Relaxed structures from a DFT study of a regular Zn-O bond near the interface of amorphous HfO2 on amorphous InGaZn4O7

They can include metastable forms and reference structures, such as a clean host or a free molecule. Learned potentials proposed many of the starting structures, and made any amorphous part.

A reaction's end (FGa11HHf40In11O157Zn44), relaxed in r2SCAN:
265
Lattice="11 0 0 0 11 0 0 0 26.5684" pbc="T T T"
O 4.384 8.602 0.119
F 8.339 4.541 0.296
O 2.918 6.509 0.631
O 10.926 7.129 0.566
In 1.512 2.584 0.764
O 9.718 9.526 0.903
O 6.736 8.967 0.958
Zn 0.156 10.82 1.012
Zn 7.316 7.095 1.09
Zn 5.903 1.808 1.418
O 6.079 5.601 1.374
Zn 2.832 8.408 1.391
O 1.304 4.519 1.464
O 1.842 9.997 1.512
O 5.181 10.989 1.541
In 7.967 10.501 1.588
H 8.951 4.375 1.676
O 10.887 1.606 2.001
Zn 4.333 6.083 1.953
Zn 3.328 0.091 2.116
Zn 10.128 7.964 2.178
O 7.8 1.439 2.314
O 2.64 1.909 2.417
Zn 5.522 9.15 2.538
O 5.464 3.186 2.684
O 8.975 4.121 2.652
O 8.422 7.2 2.741
Ga 9.319 2.278 2.77
Zn 6.772 4.533 2.799
O 4.18 7.848 2.885
Zn 1.469 5.189 3.214
O 3.449 5.434 3.623
O 7.036 9.976 3.611
Zn 1.023 1.853 3.665
In 3.732 3.223 3.736
O 0.12 6.526 3.67
O 10.235 9.193 3.937
O 3.969 10.639 4.001
In 9.051 5.825 4.176
Zn 5.771 0.28 4.367
O 1.715 3.533 4.438
O 9.944 1.907 4.514
Ga 3.611 7.071 4.608
O 2.185 8.384 4.609
Zn 8.209 8.851 4.636
O 7.178 4.857 4.662
Zn 10.181 10.969 4.745
Ga 0.403 7.985 4.77
O 1.265 0.338 5.083
O 5 2.078 5.071
Ga 2.743 10.066 5.168
Zn 6.363 3.351 5.491
O 8.255 7.248 5.703
O 5.058 7.392 5.704
Zn 1.048 4.717 5.909
O 10.041 4.993 5.862
Zn 9.557 3.1 6.118
Zn 6.527 6.156 6.135
O 8.894 10.388 6.102
O 2.383 6.113 6.267
O 6.018 10.852 6.375
Ga 1.181 1.395 6.635
O 0.081 7.948 6.576
O 7.776 2.429 6.735
Zn 5.362 8.995 6.749
Zn 4.671 1.286 6.786
Ga 7.689 0.512 6.944
O 0.458 3.038 6.92
O 5.362 4.531 6.87
O 3.316 9.532 6.881
O 2.84 1.157 7.402
In 9.464 6.608 7.356
Zn 10.24 9.589 7.399
Zn 3.714 5.32 7.48
Zn 1.985 7.678 7.552
O 0.061 0.364 7.686
O 7.63 5.546 7.972
O 6.35 8.353 8.346
In 6.582 3.67 8.425
O 5.237 2.031 8.502
Ga 2.671 10.483 8.466
Zn 0.656 3.907 8.724
O 10.695 5.587 8.729
O 7.706 0.283 8.753
O 3.489 6.927 8.841
O 9.406 8.414 8.756
O 1.421 9.139 8.789
O 2.619 4.169 8.876
Zn 3.319 2.378 9.211
Ga 0.237 0.951 9.438
Zn 4.645 8.374 9.465
In 6.744 6.479 9.619
O 4.197 10.268 9.594
Zn 5.744 0.575 9.652
O 2.041 0.794 9.828
O 10.686 2.625 9.815
In 7.711 9.363 9.81
O 5.354 4.908 10.017
In 10.962 8.97 10.332
Zn 8.28 1.364 10.436
O 7.375 3.131 10.4
In 3.297 5.531 10.448
O 10.105 10.905 10.386
Ga 10.299 5.933 10.468
O 8.446 6.136 10.871
O 6.068 8.022 10.863
O 4.09 2.105 11.028
O 0.57 7.124 11.042
O 6.911 0.002 11.103
Zn 5.582 3.369 11.366
O 8.958 8.885 11.502
In 3.329 10.995 11.533
Zn 8.428 4.279 11.628
O 10.429 4.564 11.716
Zn 10.774 2.638 11.78
O 1.583 9.796 11.899
O 2.301 4.6 12.067
O 3.728 6.917 12.067
Zn 2.078 7.962 12.166
O 9.087 1.609 12.3
Zn 9.426 10.642 12.267
Zn 2.749 2.669 12.393
Zn 8.317 7.403 12.547
Ga 5.175 7.964 12.598
O 4.725 9.759 12.579
O 1.024 1.816 12.961
Zn 6.393 10.792 12.961
Zn 0.571 5.446 13.073
O 5.14 4.022 13.159
O 3.711 0.952 13.449
O 6.572 7.03 13.405
O 8.175 4.103 13.541
Zn 3.475 5.109 13.627
Zn 1.051 10.87 13.696
O 6.541 1.628 13.788
O 1.407 7.109 13.757
Ga 8.275 2.275 13.881
O 9.572 6.655 13.853
O 10.225 9.964 13.887
Zn 6.48 5.094 13.964
Zn 10.759 8.109 14.339
O 7.194 9.591 14.283
O 2.946 3.209 14.381
O 10.932 4.25 14.611
Zn 4.086 10.271 14.595
Hf 4.803 2.247 14.684
O 4.545 8.2 14.684
O 2.197 9.717 14.853
Hf 1.138 2.683 14.992
O 9.337 1.518 15.18
Hf 9.274 5.243 15.308
O 3.107 5.752 15.445
Hf 2.602 7.712 15.398
Hf 8.774 10.302 15.401
Hf 6.536 7.844 15.529
O 0.995 0.842 15.6
O 7.262 5.885 15.596
O 4.768 0.682 16.004
O 5.09 3.767 16.039
O 0.671 7.913 16.139
O 8.492 8.324 16.111
O 8.187 3.738 16.194
O 7.552 0.45 16.548
O 10.278 9.961 16.66
O 1.841 3.304 16.805
Hf 1.336 10.252 16.868
O 5.386 6.567 17.004
O 5.892 9.099 17.008
O 9.807 5.991 17.073
O 2.941 8.769 17.148
Hf 8.742 2.068 17.216
Hf 3.373 4.652 17.152
Hf 6.607 4.708 17.365
Hf 10.154 7.967 17.49
Hf 5.846 0.069 17.663
O 1.947 0.675 18.091
O 10.246 3.497 18.051
Hf 4.487 7.917 18.183
O 10.155 1.004 18.283
O 7.246 2.853 18.314
O 2.98 6.249 18.357
Hf 0.899 2.283 18.514
O 4.891 4.28 18.496
O 0.452 9.279 18.636
O 7.698 5.809 18.723
O 8.798 8.63 18.924
O 7.473 0.261 19.015
O 4.713 9.88 18.96
O 5.092 1.487 19.191
O 2.3 3.814 19.204
Hf 9.579 5.099 19.179
O 0.196 6.695 19.227
Hf 9.334 10.594 19.566
O 5.627 7.406 19.837
Hf 4.183 3.237 20.082
Hf 1.787 5.645 20.123
Hf 7.208 1.982 20.311
Hf 7.664 7.669 20.294
O 8.648 3.623 20.363
Hf 1.109 8.827 20.431
O 0.593 1.992 20.5
O 2.401 10.344 20.623
Hf 4.361 10.982 20.554
O 2.698 7.529 20.707
O 8.983 1.115 20.827
O 10.917 4.655 20.78
O 8.929 6.362 20.988
O 10.853 10.341 21.033
O 3.329 1.691 21.145
O 5.899 3.412 21.08
O 3.518 4.93 21.245
O 8.329 9.502 21.27
O 6.152 0.529 21.443
Hf 9.982 2.752 21.59
Hf 4.691 7.342 21.684
Hf 1.578 0.789 21.864
O 4.726 9.422 21.85
O 10.979 7.921 22.029
O 6.71 7.959 22.167
O 1.381 5.856 22.364
Hf 10.163 5.893 22.54
O 7.877 2.515 22.617
O 5.736 5.864 22.664
Hf 6.592 10.014 22.691
O 1.616 3.073 22.84
Hf 9.923 9.836 22.849
O 10.811 1.107 22.976
Hf 6.517 4.03 22.96
O 1.506 9.689 23.002
Hf 2.84 4.504 23.159
O 10.26 3.934 23.262
O 3.606 7.39 23.39
Hf 1.567 7.658 23.444
O 8.246 5.429 23.55
O 8.289 10.827 23.55
O 4.561 3.414 23.55
O 2.494 0.89 23.738
O 8.92 8.17 23.712
Hf 7.114 7.074 24.094
O 5.726 0.568 24.243
Hf 0.451 2.467 24.497
O 10.983 6.703 24.516
O 6.065 8.891 24.5
Hf 7.75 1.467 24.618
O 2.48 5.68 24.817
O 10.731 9.737 24.792
Hf 4.11 1.864 24.868
O 6.99 3.402 24.859
Hf 1.841 10.423 24.98
Zn 9.064 4.146 25.07
O 9.498 2.121 25.164
O 5.637 6.104 25.29
O 2.115 8.405 25.282
O 2.401 2.931 25.433
Hf 3.941 7.142 25.445
Hf 9.865 8.121 25.645
O 3.657 0.022 25.814
O 0.071 4.078 25.772
O 8.138 7.191 25.91
O 0.842 0.914 26.032
Hf 5.556 10.168 26.068
O 7.28 0.379 26.317
Zn 6.048 4.386 26.314
Hf 1.094 5.693 26.371
O 5.031 2.648 26.453

A reaction's end (FGa11HHf40In11O157Zn44), relaxed in r2SCAN:
265
Lattice="11 0 0 0 11 0 0 0 26.5684" pbc="T T T"
O 4.332 8.641 0.104
O 2.907 6.497 0.644
O 10.941 7.141 0.57
In 1.725 2.517 0.754
F 7.376 3.151 0.785
O 6.71 8.936 0.933
O 9.711 9.545 0.922
Zn 0.164 10.835 1.036
Zn 5.721 1.879 1.162
Zn 7.328 7.088 1.16
O 1.343 4.441 1.408
O 6.144 5.541 1.402
Zn 2.804 8.377 1.431
O 5.223 0.015 1.51
O 1.849 9.996 1.538
In 7.933 10.468 1.588
Zn 4.412 6.089 1.928
O 0.085 1.61 2.032
Zn 3.374 0.032 2.132
Zn 10.191 7.961 2.199
O 2.838 1.905 2.414
Zn 7.092 4.277 2.566
Zn 5.512 9.132 2.568
O 8.222 1.279 2.68
H 7.373 1.755 2.807
Ga 9.654 2.465 2.848
O 5.781 2.845 2.841
O 9.113 4.156 2.752
O 8.455 7.282 2.802
O 4.181 7.816 2.868
Zn 1.532 5.117 3.173
O 3.549 5.372 3.571
O 0.196 6.49 3.645
O 7.025 9.959 3.588
Zn 1.236 1.788 3.704
In 3.929 3.219 3.736
O 10.308 9.176 3.933
O 4.039 10.551 3.985
In 9.092 5.742 4.149
Zn 5.784 0.266 4.428
O 1.86 3.511 4.419
Zn 8.248 8.734 4.488
O 10.202 1.906 4.588
O 7.149 4.856 4.571
Ga 3.641 6.999 4.621
O 2.237 8.34 4.608
Zn 10.222 10.961 4.721
Ga 0.454 7.94 4.766
O 1.383 0.289 5.097
O 5.028 2.055 5.163
Ga 2.813 10.004 5.179
Zn 6.444 3.34 5.444
O 8.313 7.207 5.683
O 5.115 7.385 5.66
Zn 1.132 4.677 5.876
O 10.126 4.979 5.877
Zn 6.571 6.12 6.038
Zn 9.65 3.085 6.131
O 8.942 10.384 6.077
O 2.479 6.089 6.217
O 6.064 10.829 6.402
Ga 1.236 1.365 6.631
O 0.147 7.925 6.577
O 7.845 2.413 6.715
Zn 5.425 8.959 6.736
Ga 7.75 0.497 6.936
Zn 4.722 1.26 6.857
O 0.564 3.027 6.935
O 5.423 4.524 6.863
O 3.369 9.49 6.899
In 9.515 6.577 7.336
O 2.884 1.125 7.439
Zn 10.263 9.568 7.361
Zn 3.775 5.297 7.482
Zn 2.045 7.674 7.533
O 0.108 0.341 7.681
O 7.698 5.516 7.986
O 6.391 8.339 8.347
In 6.641 3.659 8.404
O 5.282 2.035 8.546
Ga 2.705 10.466 8.479
Zn 0.7 3.905 8.724
O 10.744 5.585 8.74
O 9.445 8.408 8.744
O 7.742 0.278 8.75
O 3.525 6.916 8.826
O 1.473 9.117 8.808
O 2.665 4.165 8.882
Zn 3.344 2.367 9.223
Ga 0.265 0.942 9.43
Zn 4.675 8.369 9.448
In 6.777 6.468 9.594
O 4.23 10.261 9.608
Zn 5.78 0.559 9.666
O 2.062 0.783 9.848
O 10.715 2.619 9.806
In 7.75 9.354 9.795
O 5.382 4.91 10.022
In 10.983 8.963 10.314
Zn 8.309 1.36 10.426
O 7.401 3.125 10.403
In 3.328 5.53 10.445
O 10.131 10.902 10.386
Ga 10.318 5.927 10.468
O 8.466 6.136 10.874
O 6.089 8.006 10.852
O 4.1 2.105 11.05
O 0.576 7.125 11.06
O 6.949 10.987 11.108
Zn 5.599 3.369 11.353
O 8.977 8.878 11.497
In 3.337 10.993 11.539
Zn 8.441 4.28 11.625
O 10.44 4.559 11.722
Zn 10.785 2.632 11.768
O 1.594 9.796 11.917
O 2.309 4.607 12.065
O 3.735 6.914 12.075
Zn 2.084 7.959 12.169
O 9.101 1.606 12.299
Zn 9.437 10.635 12.258
Zn 2.751 2.677 12.388
Zn 8.319 7.399 12.536
Ga 5.192 7.963 12.565
O 4.736 9.753 12.58
O 1.03 1.817 12.964
Zn 6.4 10.787 12.957
Zn 0.583 5.446 13.071
O 5.147 4.02 13.157
O 6.569 7.042 13.408
O 3.711 0.939 13.466
O 8.178 4.107 13.542
Zn 3.486 5.113 13.622
Zn 1.05 10.868 13.693
O 6.54 1.623 13.785
O 1.401 7.116 13.764
Ga 8.272 2.274 13.864
O 9.559 6.663 13.864
O 10.217 9.969 13.896
Zn 6.48 5.103 13.953
Zn 10.752 8.114 14.336
O 7.179 9.595 14.3
O 2.948 3.21 14.378
O 10.93 4.256 14.618
Zn 4.087 10.267 14.602
Hf 4.802 2.243 14.681
O 4.533 8.214 14.71
O 2.187 9.728 14.871
Hf 1.136 2.685 14.982
O 9.31 1.519 15.183
Hf 9.264 5.245 15.304
O 3.098 5.758 15.44
Hf 2.592 7.719 15.4
Hf 8.761 10.306 15.407
Hf 6.522 7.851 15.532
O 0.974 0.853 15.615
O 7.246 5.893 15.596
O 4.766 0.69 16.017
O 5.077 3.772 16.039
O 0.657 7.92 16.147
O 8.476 8.332 16.126
O 8.165 3.749 16.198
O 7.544 0.441 16.574
O 10.265 9.968 16.67
O 1.835 3.304 16.8
Hf 1.319 10.253 16.87
O 5.362 6.562 17.011
O 5.879 9.094 17.031
Hf 3.359 4.656 17.14
O 9.786 5.997 17.076
Hf 8.722 2.077 17.207
O 2.92 8.768 17.162
Hf 6.581 4.71 17.355
Hf 10.136 7.976 17.493
Hf 5.828 0.064 17.677
O 10.228 3.499 18.036
O 1.927 0.673 18.103
Hf 4.467 7.92 18.187
O 10.12 1.009 18.293
O 7.217 2.842 18.307
O 2.956 6.246 18.365
Hf 0.878 2.284 18.499
O 4.864 4.277 18.494
O 7.669 5.822 18.721
O 0.432 9.286 18.652
O 8.778 8.639 18.939
O 7.436 0.245 19.046
O 4.688 9.881 18.982
O 5.074 1.485 19.213
O 2.268 3.811 19.199
Hf 9.558 5.107 19.156
O 0.17 6.698 19.224
Hf 9.309 10.602 19.574
O 5.586 7.396 19.851
Hf 4.141 3.24 20.077
Hf 1.77 5.651 20.107
Hf 7.17 1.982 20.307
O 8.618 3.623 20.348
Hf 7.628 7.656 20.276
O 0.554 1.987 20.485
Hf 1.072 8.838 20.45
Hf 4.34 10.986 20.577
O 2.661 7.531 20.725
O 2.379 10.342 20.659
O 8.941 1.117 20.846
O 10.889 4.655 20.762
O 8.908 6.361 20.954
O 10.818 10.356 21.048
O 3.297 1.697 21.143
O 5.87 3.434 21.056
O 3.461 4.904 21.262
O 8.3 9.509 21.294
O 6.127 0.539 21.477
Hf 9.95 2.755 21.562
Hf 4.656 7.366 21.707
Hf 1.538 0.808 21.863
O 4.732 9.427 21.87
O 10.918 7.924 22.038
O 6.702 7.93 22.162
O 1.337 5.853 22.364
Hf 10.14 5.897 22.492
O 7.831 2.547 22.639
O 5.673 5.889 22.713
Hf 6.642 9.982 22.657
O 1.54 3.032 22.809
Hf 6.454 4.059 22.922
Hf 9.915 9.888 22.898
O 10.78 1.096 23.012
O 1.408 9.695 23.016
O 10.207 3.934 23.227
Hf 2.75 4.477 23.17
O 3.563 7.429 23.406
O 4.514 3.424 23.518
O 8.225 5.493 23.492
Hf 1.517 7.655 23.453
O 8.256 10.9 23.565
O 2.522 0.846 23.702
O 8.824 8.284 23.806
Hf 7.075 7.088 24.144
O 5.682 0.665 24.327
Hf 0.34 2.517 24.517
O 10.919 6.754 24.494
O 6.086 8.946 24.492
Hf 7.688 1.513 24.644
Hf 4.03 1.854 24.788
O 2.394 5.714 24.803
O 10.694 9.771 24.845
O 6.978 3.524 24.851
Zn 8.98 4.181 24.948
Hf 1.793 10.431 24.979
O 9.435 2.14 25.189
O 2.256 3.02 25.321
O 5.587 6.166 25.33
O 2.067 8.431 25.286
Hf 3.868 7.159 25.467
O 10.847 4.196 25.728
Hf 9.828 8.126 25.67
O 3.603 0.068 25.847
O 0.838 0.951 26.033
O 8.171 7.018 25.952
Hf 5.513 10.187 26.074
Zn 5.942 4.398 26.312
O 7.243 0.426 26.382
O 4.696 2.815 26.421
Hf 1.037 5.656 26.381

A reaction's end (FGa11HHf40In11O157Zn44), relaxed in r2SCAN:
265
Lattice="11 0 0 0 11 0 0 0 26.5684" pbc="T T T"
O 4.4 8.611 0.125
F 8.213 4.442 0.19
O 10.931 7.107 0.557
O 2.93 6.507 0.67
In 1.444 2.555 0.837
O 6.753 8.971 0.947
O 9.738 9.501 0.883
Zn 7.332 7.095 1.135
Zn 0.177 10.783 1.083
O 6.113 5.606 1.391
Zn 2.869 8.393 1.443
O 1.9 10.006 1.434
O 5.187 0.003 1.496
Zn 5.923 1.822 1.461
O 1.311 4.507 1.51
In 7.991 10.499 1.579
O 10.842 1.594 2.006
Zn 4.383 6.046 1.994
Zn 3.349 0.107 2.136
O 7.835 1.447 2.245
Zn 10.157 7.912 2.19
O 2.618 1.893 2.468
Zn 5.532 9.167 2.534
O 5.461 3.235 2.663
Zn 6.966 4.422 2.684
Ga 9.296 2.366 2.812
O 8.415 7.283 2.812
O 8.919 4.118 2.859
O 4.212 7.844 2.889
Zn 1.449 5.196 3.26
O 3.432 5.449 3.64
O 7.045 9.997 3.593
Zn 0.99 1.863 3.715
In 3.738 3.243 3.736
O 0.102 6.536 3.673
O 10.262 9.197 3.917
O 3.996 10.601 3.991
In 9.024 5.756 4.184
Zn 5.783 0.273 4.397
O 9.98 1.87 4.533
O 1.72 3.539 4.463
Zn 8.203 8.727 4.471
O 7.05 4.949 4.646
Ga 3.618 7.082 4.612
O 2.186 8.381 4.595
Zn 10.153 10.946 4.739
Ga 0.4 7.982 4.785
O 1.288 0.325 5.093
O 5.007 2.08 5.057
Ga 2.751 10.06 5.166
Zn 6.34 3.405 5.448
O 8.268 7.246 5.707
O 5.038 7.418 5.73
Zn 1.042 4.706 5.941
O 10.046 4.99 5.905
Zn 9.558 3.091 6.1
Zn 6.51 6.18 6.123
O 8.889 10.412 6.115
O 2.364 6.113 6.293
O 6.008 10.871 6.393
Ga 1.185 1.375 6.643
O 0.084 7.96 6.59
O 7.762 2.447 6.724
Zn 4.671 1.326 6.788
Zn 5.364 9.017 6.762
Ga 7.688 0.532 6.941
O 0.451 3.012 6.938
O 5.337 4.523 6.892
O 3.307 9.539 6.885
O 2.848 1.168 7.422
In 9.461 6.6 7.355
Zn 10.19 9.587 7.377
Zn 3.701 5.316 7.489
Zn 1.979 7.673 7.565
O 0.111 0.312 7.708
O 7.619 5.552 7.986
In 6.588 3.669 8.407
O 6.346 8.364 8.363
O 5.237 2.037 8.517
Ga 2.664 10.482 8.469
Zn 0.632 3.9 8.73
O 7.709 0.294 8.754
O 10.683 5.587 8.752
O 9.405 8.409 8.763
O 1.471 9.102 8.845
O 2.596 4.163 8.894
O 3.493 6.916 8.858
Zn 3.314 2.376 9.214
Ga 0.235 0.939 9.446
Zn 4.631 8.376 9.463
Zn 5.747 0.563 9.633
In 6.725 6.472 9.625
O 4.198 10.271 9.597
O 2.036 0.788 9.845
O 10.664 2.608 9.821
In 7.709 9.361 9.804
O 5.339 4.904 10.036
In 10.956 8.954 10.318
Zn 8.273 1.372 10.424
O 7.37 3.135 10.403
O 10.105 10.886 10.388
In 3.285 5.52 10.452
Ga 10.277 5.928 10.485
O 8.425 6.13 10.892
O 6.043 8.008 10.873
O 4.073 2.105 11.041
O 0.541 7.12 11.081
O 6.906 10.996 11.098
Zn 5.573 3.362 11.354
O 8.933 8.873 11.506
In 3.322 10.992 11.527
Zn 8.409 4.276 11.643
O 10.411 4.558 11.735
Zn 10.767 2.634 11.78
O 1.58 9.797 11.926
O 2.28 4.593 12.077
O 3.706 6.887 12.107
Zn 2.064 7.959 12.178
Zn 9.409 10.634 12.247
O 9.079 1.605 12.293
Zn 2.74 2.669 12.4
Zn 8.289 7.395 12.556
Ga 5.158 7.949 12.591
O 4.701 9.742 12.59
Zn 6.375 10.773 12.942
O 1.013 1.827 12.978
Zn 0.57 5.44 13.075
O 5.137 4.004 13.16
O 6.538 7.011 13.423
O 3.699 0.944 13.455
O 8.173 4.099 13.567
Zn 3.487 5.126 13.6
Zn 1.04 10.867 13.69
O 6.536 1.607 13.781
O 1.382 7.114 13.775
Ga 8.266 2.267 13.866
O 9.54 6.659 13.881
O 10.205 9.97 13.875
Zn 6.47 5.071 13.987
Zn 10.738 8.118 14.319
O 7.156 9.571 14.274
O 2.95 3.21 14.404
O 10.934 4.263 14.639
Zn 4.069 10.261 14.597
Hf 4.802 2.23 14.672
O 4.511 8.2 14.714
O 2.177 9.72 14.879
Hf 1.138 2.689 14.996
O 9.312 1.514 15.179
Hf 9.274 5.246 15.335
O 3.11 5.753 15.422
Hf 2.57 7.709 15.415
Hf 8.732 10.313 15.363
Hf 6.497 7.825 15.528
O 0.976 0.85 15.604
O 7.256 5.877 15.619
O 4.754 0.676 16.01
O 5.12 3.762 16.024
O 0.636 7.931 16.149
O 8.457 8.329 16.103
O 8.2 3.743 16.233
O 7.52 0.452 16.527
O 10.232 9.983 16.622
O 1.84 3.3 16.826
Hf 1.295 10.263 16.863
O 5.363 6.541 17.016
O 5.86 9.08 17.005
Hf 3.39 4.628 17.101
O 9.807 6.001 17.12
Hf 8.728 2.044 17.217
O 2.885 8.756 17.188
Hf 6.598 4.688 17.376
Hf 10.081 8.004 17.448
Hf 5.832 0.045 17.656
O 1.936 0.669 18.092
O 10.252 3.494 18.076
Hf 4.446 7.895 18.191
O 10.155 1.004 18.28
O 7.233 2.83 18.322
O 2.955 6.196 18.307
Hf 0.899 2.278 18.532
O 4.873 4.231 18.489
O 0.311 9.355 18.644
O 7.686 5.796 18.758
O 8.742 8.614 18.904
O 7.491 0.245 18.985
O 4.716 9.848 18.963
O 5.07 1.454 19.198
Hf 9.571 5.077 19.206
O 2.292 3.766 19.261
O 0.266 6.788 19.332
Hf 9.361 10.562 19.542
O 5.62 7.368 19.814
Hf 4.172 3.19 20.079
Hf 1.83 5.638 20.102
Hf 7.209 1.935 20.3
Hf 7.653 7.608 20.262
O 8.636 3.608 20.363
Hf 1.057 8.73 20.367
O 0.606 1.965 20.532
O 2.749 7.548 20.584
O 2.378 10.268 20.567
Hf 4.338 10.932 20.552
O 8.997 1.079 20.806
O 10.924 4.632 20.792
O 8.973 6.354 20.974
O 5.893 3.361 21.075
O 10.866 10.307 21.054
O 3.309 1.627 21.175
O 3.603 5.029 21.162
O 8.323 9.457 21.257
O 6.157 0.463 21.412
Hf 9.971 2.709 21.597
Hf 4.673 7.31 21.643
Hf 1.563 0.678 21.837
O 4.708 9.38 21.863
O 6.703 7.887 22.135
O 10.957 7.963 22.069
O 1.406 5.942 22.315
Hf 10.221 5.856 22.507
O 7.898 2.467 22.583
Hf 6.61 9.932 22.638
O 5.677 5.827 22.68
Hf 9.879 9.803 22.837
Hf 6.557 4.034 22.912
O 10.834 1.178 22.968
O 1.781 3.34 22.961
O 1.638 9.726 23.025
Hf 3.049 4.744 23.143
O 10.27 3.89 23.288
O 3.553 7.235 23.357
O 8.252 5.439 23.491
Hf 1.532 7.707 23.48
O 8.27 10.839 23.49
O 4.602 3.435 23.563
O 8.855 8.211 23.744
O 2.329 1.03 23.788
Hf 7.098 7.051 24.115
O 5.73 0.585 24.21
Hf 0.655 2.52 24.422
Hf 7.598 1.422 24.535
O 10.961 6.688 24.5
O 6.058 8.881 24.469
O 10.766 9.671 24.731
O 7.034 3.385 24.77
Hf 4.097 1.929 24.897
O 2.474 5.659 24.889
Hf 1.843 10.45 25.019
Zn 9.099 4.186 25.058
O 9.494 2.044 25.225
O 5.619 6.1 25.291
O 2.154 8.417 25.286
Hf 3.921 7.137 25.486
O 2.457 2.902 25.609
O 3.683 0.026 25.732
Hf 9.851 8.102 25.653
O 0.085 4.014 25.787
O 8.138 7.141 25.921
O 0.791 0.906 26.048
H 9.666 1.813 26.145
Hf 5.57 10.159 26.064
O 7.343 0.323 26.25
Zn 6.165 4.392 26.321
O 5.164 2.615 26.407
Hf 1.099 5.644 26.427
